Relaxed structures: C2/c VS4(11-1) on F-43m CdTe(111)B

2 cells of VS4(11-1) on 8 of CdTe(111)B, with [112] along [10-1]; the film is strained by +3.2% and −3.2% in the plane and +0.5% along its normal. The learned potential PET-MAD placed the film on the substrate, for up to three pairs of terminations. DFT then relaxed up to 6 Å on each side of the interface, with the rest of the substrate held and the rest of the film rigid, and the same atoms of each slab alone.

The interface (48 Cd, 128 S, 48 Te and 32 V atoms), relaxed in r2SCAN+rVV10:
256
Lattice="9.2304 0 0 0 15.9876 0 0 0 56" pbc="T T F"
Te 2.317 1.34 6.749
Te 6.928 1.641 6.723
Cd 2.305 4.221 6.701
Te 4.873 5.19 6.718
Te 8.969 5.186 6.714
Cd 0.197 7.893 6.7
Cd 4.438 7.9 6.7
Te 6.932 9.334 6.749
Te 2.313 9.635 6.723
Cd 6.921 12.215 6.701
Te 0.258 13.184 6.718
Te 4.354 13.179 6.714
Cd 4.812 15.887 6.7
Cd 9.053 15.894 6.7
Cd 6.924 1.347 9.547
Cd 4.63 5.322 9.543
Cd 9.219 5.322 9.541
Cd 2.309 9.341 9.547
Cd 0.015 13.316 9.543
Cd 4.603 13.316 9.541
Cd 2.31 1.333 9.593
Cd 6.925 9.326 9.593
Te 0 2.665 10.515
Te 4.615 2.665 10.515
Te 2.308 6.661 10.515
Te 6.923 6.661 10.515
Te 0 10.658 10.515
Te 4.615 10.658 10.515
Te 2.308 14.655 10.515
Te 6.923 14.655 10.515
Cd 0 2.665 13.342
Cd 4.615 2.665 13.342
Cd 2.308 6.661 13.342
Cd 6.923 6.661 13.342
Cd 0 10.658 13.342
Cd 4.615 10.658 13.342
Cd 2.308 14.655 13.342
Cd 6.923 14.655 13.342
Te 0 0 14.284
Te 4.615 0 14.284
Te 2.308 3.997 14.284
Te 6.923 3.997 14.284
Te 0 7.994 14.284
Te 4.615 7.994 14.284
Te 2.308 11.991 14.284
Te 6.923 11.991 14.284
Cd 0 0 17.11
Cd 4.615 0 17.11
Cd 2.308 3.997 17.11
Cd 6.923 3.997 17.11
Cd 0 7.994 17.11
Cd 4.615 7.994 17.11
Cd 2.308 11.991 17.11
Cd 6.923 11.991 17.11
Te 2.308 1.332 18.052
Te 6.923 1.332 18.052
Te 0 5.329 18.052
Te 4.615 5.329 18.052
Te 2.308 9.326 18.052
Te 6.923 9.326 18.052
Te 0 13.323 18.052
Te 4.615 13.323 18.052
Cd 2.308 1.332 20.878
Cd 6.923 1.332 20.878
Cd 0 5.329 20.878
Cd 4.615 5.329 20.878
Cd 2.308 9.326 20.878
Cd 6.923 9.326 20.878
Cd 0 13.323 20.878
Cd 4.615 13.323 20.878
Te 6.913 6.674 21.711
Te 0.011 2.666 21.812
Te 2.314 6.655 21.777
Te 0.017 10.644 21.776
Te 4.614 10.643 21.788
Te 6.911 14.656 21.823
Te 4.6 2.676 21.936
Te 2.302 14.646 21.855
Cd 6.575 6.506 24.441
Cd 0.083 11.349 24.464
Cd 0.053 2.496 24.638
Cd 2.36 6.472 24.562
Cd 4.79 10.679 24.591
Cd 6.806 14.681 24.677
Cd 2.189 15.045 24.663
Cd 4.526 2.474 24.809
Te 9.088 7.862 25.417
Te 6.942 3.966 25.508
Te 6.971 12.012 25.665
Te 4.545 7.977 25.784
Te 2.485 12.06 25.772
Te 9.069 15.95 25.808
Te 2.192 4.01 25.916
Te 4.539 15.906 25.895
Cd 2.058 9.386 26.249
Cd 9.036 5.451 26.906
S 8.889 2.946 28.672
S 1.739 0.633 28.791
S 6.177 4.879 28.844
S 1.704 8.725 28.805
S 8.943 11.245 28.816
S 6.102 12.851 28.848
S 7.909 5.876 29.308
S 7.65 9.755 29.291
S 7.582 1.573 29.351
S 4.928 7.869 29.392
S 4.879 15.869 29.411
S 2.716 5.476 29.795
S 2.652 2.089 29.851
S 2.659 10.115 29.931
S 2.758 13.459 29.904
S 7.409 13.977 29.888
V 7.564 3.692 30.467
V 0.388 1.808 30.6
V 4.9 5.867 30.644
V 2.88 7.696 30.628
V 7.476 11.703 30.645
V 0.357 9.897 30.66
V 4.974 13.863 30.684
V 2.887 15.689 30.674
S 5.104 0.108 31.435
S 5.298 3.504 31.374
S 0.415 7.604 31.395
S 5.089 8.06 31.426
S 5.208 11.434 31.427
S 0.443 15.563 31.446
S 0.273 3.841 31.82
S 2.913 5.64 31.819
S 2.965 13.669 31.92
S 0.202 11.862 31.989
S 6.28 5.024 32.304
S 8.177 2.418 32.393
S 1.712 0.737 32.505
S 1.714 8.691 32.499
S 8.161 10.352 32.478
S 6.154 12.846 32.516
S 5.604 1.446 34.434
S 2.82 3.093 34.395
S 7.654 6.941 34.425
S 5.604 9.439 34.434
S 2.82 11.086 34.395
S 7.654 14.934 34.425
S 1.573 6.107 35.008
S 4.35 7.936 34.952
S 1.573 14.101 35.008
S 4.35 15.929 34.952
S 8.566 0.389 35.5
S 8.642 3.737 35.53
S 4.114 4.203 35.473
S 8.566 8.383 35.5
S 8.642 11.73 35.53
S 4.114 12.197 35.473
V 1.674 4.079 36.249
V 1.674 12.073 36.249
V 6.319 0.115 36.278
V 4.159 1.944 36.257
V 8.806 5.97 36.284
V 6.319 8.109 36.278
V 4.159 9.938 36.257
V 8.806 13.964 36.284
S 1.91 1.659 37.032
S 1.84 6.314 37.006
S 1.91 9.653 37.032
S 1.84 14.307 37.006
S 6.37 5.852 37.062
S 6.37 13.846 37.062
S 8.908 3.942 37.529
S 8.908 11.936 37.529
S 6.128 2.116 37.584
S 6.128 10.11 37.584
S 4.874 0.611 38.1
S 2.822 3.103 38.103
S 7.664 6.959 38.145
S 4.874 8.605 38.1
S 2.822 11.097 38.103
S 7.664 14.953 38.145
S 8.706 1.34 40.047
S 8.706 9.334 40.047
S 4.311 5.188 40.078
S 2.26 7.687 40.086
S 4.311 13.182 40.078
S 2.26 15.681 40.086
S 1.006 6.183 40.605
S 1.006 14.177 40.605
S 7.459 4.355 40.66
S 7.459 12.349 40.66
S 0.77 2.451 41.126
S 0.77 10.445 41.126
S 5.298 1.984 41.182
S 5.222 6.631 41.152
S 5.298 9.978 41.182
S 5.222 14.625 41.152
V 0.815 0.192 41.909
V 7.56 2.327 41.902
V 5.462 4.218 41.937
V 2.975 6.357 41.93
V 0.815 8.186 41.909
V 7.56 10.321 41.902
V 5.462 12.212 41.937
V 2.975 14.351 41.93
S 3.026 4.1 42.715
S 7.726 4.561 42.658
S 7.797 7.901 42.685
S 3.026 12.094 42.715
S 7.726 12.555 42.658
S 7.797 15.895 42.685
S 2.784 0.364 43.236
S 5.564 2.19 43.181
S 2.784 8.357 43.236
S 5.564 10.184 43.181
S 8.709 1.351 43.756
S 4.321 5.207 43.797
S 1.53 6.853 43.753
S 8.709 9.345 43.756
S 4.321 13.201 43.797
S 1.53 14.847 43.753
S 0.952 3.513 45.647
S 8.157 6 45.644
S 5.37 7.633 45.609
S 0.952 11.507 45.647
S 8.157 13.993 45.644
S 5.37 15.626 45.609
S 4.125 2.695 46.219
S 6.891 4.498 46.18
S 4.125 10.688 46.219
S 6.891 12.492 46.18
S 1.971 0.297 46.727
S 6.662 0.785 46.665
S 1.899 4.942 46.721
S 1.971 8.29 46.727
S 6.662 8.779 46.665
S 1.899 12.936 46.721
V 4.226 0.663 47.455
V 2.126 2.529 47.497
V 8.866 4.688 47.496
V 6.729 6.511 47.468
V 4.226 8.656 47.455
V 2.126 10.523 47.497
V 8.866 12.681 47.496
V 6.729 14.504 47.468
S 4.382 2.902 48.221
S 4.473 6.245 48.247
S 4.382 10.896 48.221
S 4.473 14.239 48.247
S 8.921 2.425 48.298
S 8.921 10.419 48.298
S 2.235 0.495 48.73
S 2.235 8.489 48.73
S 8.71 6.691 48.776
S 8.71 14.685 48.776
S 7.441 5.21 49.334
S 5.404 7.698 49.306
S 7.441 13.203 49.334
S 5.404 15.692 49.306
S 1 3.557 49.355
S 1 11.551 49.355

The strained slab of C2/c VS4(11-1) alone (128 S and 32 V atoms), relaxed in r2SCAN+rVV10:
160
Lattice="9.2304 0 0 0 15.9876 0 0 0 33.6" pbc="T T F"
S 8.93 3.214 6.54
S 6.132 4.841 6.52
S 8.93 11.208 6.54
S 6.131 12.833 6.521
S 1.7 0.693 6.558
S 1.7 8.688 6.557
S 7.65 1.733 7.074
S 4.875 7.881 7.104
S 7.651 9.726 7.074
S 4.875 15.874 7.104
S 2.656 2.128 7.604
S 7.423 5.979 7.576
S 2.656 10.123 7.603
S 7.423 13.972 7.575
S 2.755 5.489 7.669
S 2.755 13.482 7.671
V 0.389 1.892 8.393
V 7.497 3.715 8.371
V 4.997 5.878 8.378
V 2.896 7.729 8.406
V 0.39 9.886 8.393
V 7.497 11.708 8.371
V 4.998 13.871 8.379
V 2.896 15.722 8.407
S 5.14 0.13 9.104
S 5.14 8.124 9.104
S 5.229 3.475 9.161
S 0.463 7.615 9.2
S 5.229 11.469 9.163
S 0.464 15.609 9.2
S 0.235 3.885 9.689
S 3.01 5.722 9.67
S 0.235 11.879 9.688
S 3.01 13.716 9.671
S 8.189 2.396 10.219
S 6.183 4.898 10.227
S 8.19 10.389 10.219
S 6.184 12.891 10.228
S 1.741 0.777 10.252
S 1.741 8.771 10.252
S 5.589 1.537 12.14
S 2.804 3.184 12.101
S 7.639 7.032 12.132
S 5.589 9.531 12.14
S 2.804 11.178 12.101
S 7.639 15.026 12.132
S 4.335 0.033 12.659
S 1.557 6.198 12.714
S 4.335 8.027 12.659
S 1.557 14.192 12.714
S 8.55 0.481 13.207
S 8.626 3.828 13.236
S 4.098 4.294 13.18
S 8.55 8.475 13.207
S 8.626 11.822 13.236
S 4.098 12.288 13.18
V 6.304 0.207 13.984
V 4.144 2.036 13.963
V 1.659 4.171 13.956
V 8.79 6.062 13.991
V 6.304 8.201 13.984
V 4.144 10.029 13.963
V 1.659 12.164 13.956
V 8.79 14.056 13.991
S 1.895 1.751 14.739
S 1.824 6.405 14.712
S 1.895 9.745 14.739
S 1.824 14.399 14.712
S 6.355 5.944 14.769
S 6.355 13.938 14.769
S 8.893 4.033 15.235
S 8.893 12.027 15.235
S 6.113 2.207 15.29
S 6.113 10.201 15.29
S 4.859 0.702 15.807
S 2.807 3.195 15.81
S 4.859 8.696 15.807
S 2.807 11.189 15.81
S 7.649 7.051 15.851
S 7.649 15.045 15.851
S 8.691 1.432 17.754
S 4.295 5.28 17.784
S 2.245 7.779 17.793
S 8.691 9.426 17.754
S 4.295 13.274 17.784
S 2.245 15.772 17.793
S 0.991 6.275 18.311
S 0.991 14.269 18.311
S 7.444 4.446 18.366
S 7.444 12.44 18.366
S 0.754 2.542 18.832
S 0.754 10.536 18.832
S 5.282 2.076 18.889
S 5.206 6.722 18.859
S 5.282 10.07 18.889
S 5.206 14.716 18.859
V 0.8 0.284 19.616
V 7.545 2.418 19.608
V 5.446 4.31 19.643
V 2.96 6.448 19.637
V 0.8 8.277 19.616
V 7.545 10.412 19.608
V 5.446 12.304 19.643
V 2.96 14.442 19.637
S 7.781 -0.001 20.391
S 3.011 4.192 20.421
S 7.711 4.653 20.365
S 7.781 7.993 20.391
S 3.011 12.185 20.421
S 7.711 12.647 20.365
S 2.769 0.455 20.943
S 5.549 2.281 20.887
S 2.769 8.449 20.943
S 5.549 10.275 20.887
S 8.693 1.443 21.462
S 4.305 5.299 21.503
S 1.515 6.944 21.459
S 8.693 9.437 21.462
S 4.305 13.292 21.503
S 1.515 14.938 21.459
S 5.354 7.724 23.315
S 5.354 15.718 23.315
S 0.937 3.605 23.353
S 8.141 6.091 23.35
S 0.937 11.599 23.353
S 8.141 14.085 23.35
S 4.109 2.786 23.926
S 6.876 4.59 23.887
S 4.109 10.78 23.926
S 6.876 12.583 23.887
S 1.956 0.388 24.433
S 6.647 0.876 24.372
S 1.884 5.034 24.427
S 1.956 8.382 24.433
S 6.647 8.87 24.372
S 1.884 13.027 24.427
V 4.21 0.754 25.162
V 2.111 2.621 25.203
V 8.85 4.779 25.202
V 6.714 6.602 25.174
V 4.21 8.748 25.162
V 2.111 10.614 25.203
V 8.85 12.773 25.202
V 6.714 14.596 25.174
S 4.366 2.994 25.928
S 4.366 10.988 25.928
S 8.906 2.517 26.005
S 4.458 6.337 25.954
S 8.906 10.511 26.005
S 4.458 14.33 25.954
S 2.219 0.586 26.436
S 2.219 8.58 26.436
S 8.694 6.782 26.482
S 8.694 14.776 26.482
S 7.425 5.301 27.04
S 5.389 7.789 27.012
S 7.425 13.295 27.04
S 5.389 15.783 27.012
S 0.985 3.649 27.061
S 0.985 11.642 27.061

The interface (48 Cd, 128 S, 48 Te and 32 V atoms), relaxed in r2SCAN+rVV10:
256
Lattice="9.2304 0 0 0 15.9876 0 0 0 60.48" pbc="T T F"
Te 2.315 3.997 7.715
Te 6.93 11.991 7.715
Cd 2.31 1.56 9.403
Cd 0.207 5.221 9.411
Cd 4.422 5.212 9.409
Cd 6.926 9.554 9.403
Cd 4.823 13.214 9.411
Cd 9.037 13.206 9.409
Te 6.926 6.665 10.066
Te 2.311 14.659 10.066
Cd 6.931 1.343 10.519
Cd 2.316 9.337 10.519
Te 0.034 2.684 10.727
Te 4.593 2.676 10.729
Te 2.314 6.642 10.726
Te 4.649 10.678 10.727
Te 9.208 10.67 10.729
Te 6.929 14.635 10.726
Cd 0 2.665 13.498
Cd 4.615 2.665 13.498
Cd 2.308 6.661 13.498
Cd 6.923 6.661 13.498
Cd 0 10.658 13.498
Cd 4.615 10.658 13.498
Cd 2.308 14.655 13.498
Cd 6.923 14.655 13.498
Te 0 0 14.44
Te 4.615 0 14.44
Te 2.308 3.997 14.44
Te 6.923 3.997 14.44
Te 0 7.994 14.44
Te 4.615 7.994 14.44
Te 2.308 11.991 14.44
Te 6.923 11.991 14.44
Cd 0 0 17.267
Cd 4.615 0 17.267
Cd 2.308 3.997 17.267
Cd 6.923 3.997 17.267
Cd 0 7.994 17.267
Cd 4.615 7.994 17.267
Cd 2.308 11.991 17.267
Cd 6.923 11.991 17.267
Te 2.308 1.332 18.209
Te 6.923 1.332 18.209
Te 0 5.329 18.209
Te 4.615 5.329 18.209
Te 2.308 9.326 18.209
Te 6.923 9.326 18.209
Te 0 13.323 18.209
Te 4.615 13.323 18.209
Cd 2.308 1.332 21.035
Cd 6.923 1.332 21.035
Cd 0 5.329 21.035
Cd 4.615 5.329 21.035
Cd 2.308 9.326 21.035
Cd 6.923 9.326 21.035
Cd 0 13.323 21.035
Cd 4.615 13.323 21.035
Te 0 2.665 21.977
Te 4.615 2.665 21.977
Te 2.308 6.661 21.977
Te 6.923 6.661 21.977
Te 0 10.658 21.977
Te 4.615 10.658 21.977
Te 2.308 14.655 21.977
Te 6.923 14.655 21.977
Cd 0.004 2.696 24.81
Cd 4.579 2.654 24.808
Cd 2.303 6.625 24.797
Cd 6.852 6.64 24.783
Cd 0.007 10.711 24.805
Cd 4.578 10.661 24.803
Cd 2.365 14.632 24.795
Cd 6.904 14.664 24.797
Te 6.895 3.991 25.646
Te 9.175 7.998 25.61
Te 2.307 12.001 25.734
Te 0.04 15.983 25.668
Te 4.613 0.009 25.827
Te 4.597 7.999 25.771
Te 6.896 11.979 25.768
Te 2.297 3.979 25.851
Cd 0.37 7.67 28.334
Cd 6.832 4.027 28.438
Cd 8.787 15.669 28.401
Cd 4.035 7.643 28.519
Cd 6.853 12.604 28.517
Cd 2.306 12 28.563
Cd 5.192 15.711 28.611
Cd 2.255 4.563 28.663
Te 7.087 1.47 29.601
Te 2.146 9.347 29.564
Te 9.04 5.337 29.667
Te 0.027 13.283 29.7
Te 4.672 5.279 29.784
Te 4.519 13.306 29.809
S 1.944 3.256 32.185
S 6.774 7.234 32.222
S 4.709 1.635 32.268
S 4.793 9.755 32.297
S 2.016 11.382 32.318
S 6.734 15.107 32.327
S 3.435 0.14 32.79
S 0.718 6.344 32.796
S 3.515 8.247 32.771
S 0.692 14.354 32.925
S 7.788 3.961 33.225
S 3.213 4.386 33.281
S 7.669 0.565 33.38
S 7.741 8.602 33.356
S 7.819 11.946 33.37
S 3.253 12.49 33.466
V 0.779 4.307 34.022
V 7.939 6.174 34.048
V 5.398 0.314 34.13
V 3.268 2.127 34.083
V 5.46 8.364 34.112
V 3.331 10.182 34.134
V 0.804 12.333 34.163
V 7.918 14.158 34.178
S 0.988 1.896 34.822
S 5.494 6.064 34.807
S 0.935 6.526 34.821
S 1.047 9.899 34.866
S 5.476 14.032 34.939
S 0.904 14.562 34.945
S 7.983 4.123 35.243
S 5.22 2.306 35.427
S 8.012 12.113 35.388
S 5.28 10.304 35.488
S 3.939 0.813 35.94
S 1.912 3.323 35.908
S 6.774 7.15 35.93
S 4 8.791 35.938
S 1.962 11.288 36.008
S 6.734 15.184 36.018
S 7.838 1.546 37.874
S 3.443 5.394 37.905
S 1.393 7.893 37.913
S 7.838 9.54 37.874
S 3.443 13.388 37.905
S 1.393 15.887 37.913
S 0.138 6.389 38.432
S 0.138 14.383 38.432
S 6.591 4.561 38.487
S 6.591 12.555 38.487
S 4.43 2.191 39.009
S 9.132 2.657 38.953
S 4.354 6.837 38.979
S 4.43 10.184 39.009
S 9.132 10.651 38.953
S 4.354 14.831 38.979
V 9.178 0.398 39.736
V 6.692 2.533 39.729
V 9.178 8.392 39.736
V 6.692 10.527 39.729
V 4.594 4.424 39.764
V 2.107 6.563 39.757
V 4.594 12.418 39.764
V 2.107 14.557 39.757
S 6.929 0.113 40.512
S 2.158 4.306 40.542
S 6.858 4.768 40.485
S 6.929 8.107 40.512
S 2.158 12.3 40.542
S 6.858 12.761 40.485
S 4.696 2.396 41.008
S 4.696 10.389 41.008
S 1.916 0.57 41.063
S 1.916 8.563 41.063
S 7.841 1.557 41.583
S 3.453 5.413 41.624
S 0.662 7.059 41.58
S 7.841 9.551 41.583
S 3.453 13.407 41.624
S 0.662 15.053 41.58
S 4.494 7.788 43.527
S 4.494 15.782 43.527
S 0.099 3.642 43.557
S 7.279 6.141 43.566
S 0.099 11.636 43.557
S 7.279 14.135 43.566
S 3.247 2.809 44.139
S 6.025 4.637 44.084
S 3.247 10.803 44.139
S 6.025 12.631 44.084
S 5.788 0.905 44.605
S 1.01 5.085 44.632
S 5.788 8.899 44.605
S 1.01 13.079 44.632
S 1.086 0.438 44.662
S 1.086 8.432 44.662
V 3.349 0.781 45.381
V 1.25 2.672 45.416
V 7.994 4.811 45.409
V 5.834 6.64 45.389
V 3.349 8.775 45.381
V 1.25 10.666 45.416
V 7.994 12.805 45.409
V 5.834 14.634 45.389
S 3.514 3.015 46.138
S 3.514 11.009 46.138
S 8.045 2.554 46.194
S 3.585 6.355 46.164
S 8.045 10.548 46.194
S 3.585 14.349 46.164
S 1.352 0.644 46.66
S 7.803 6.811 46.716
S 1.352 8.637 46.66
S 7.803 14.805 46.716
S 6.549 5.307 47.232
S 4.497 7.799 47.235
S 6.549 13.3 47.232
S 4.497 15.793 47.235
S 0.108 3.661 47.276
S 0.108 11.655 47.276
S 5.971 1.967 49.126
S 3.945 4.454 49.123
S 1.158 6.087 49.088
S 5.971 9.961 49.126
S 3.945 12.447 49.123
S 1.158 14.08 49.088
S 9.143 1.149 49.699
S 2.679 2.952 49.66
S 9.143 9.142 49.699
S 2.679 10.946 49.66
S 2.45 7.233 50.145
S 2.45 15.226 50.145
S 6.918 3.396 50.2
S 6.99 6.744 50.206
S 6.918 11.39 50.2
S 6.99 14.738 50.206
V 2.517 4.964 50.947
V 0.014 7.11 50.935
V 2.517 12.958 50.947
V 0.014 15.104 50.935
V 7.145 0.983 50.976
V 4.654 3.141 50.975
V 7.145 8.977 50.976
V 4.654 11.135 50.975
S 0.17 1.356 51.701
S 0.261 4.699 51.727
S 0.17 9.35 51.701
S 0.261 12.693 51.727
S 4.71 0.879 51.778
S 4.71 8.873 51.778
S 7.253 6.942 52.209
S 7.253 14.936 52.209
S 4.498 5.145 52.255
S 4.498 13.139 52.255
S 6.019 2.011 52.834
S 3.229 3.664 52.813
S 1.192 6.152 52.785
S 6.019 10.005 52.834
S 3.229 11.657 52.813
S 1.192 14.146 52.785
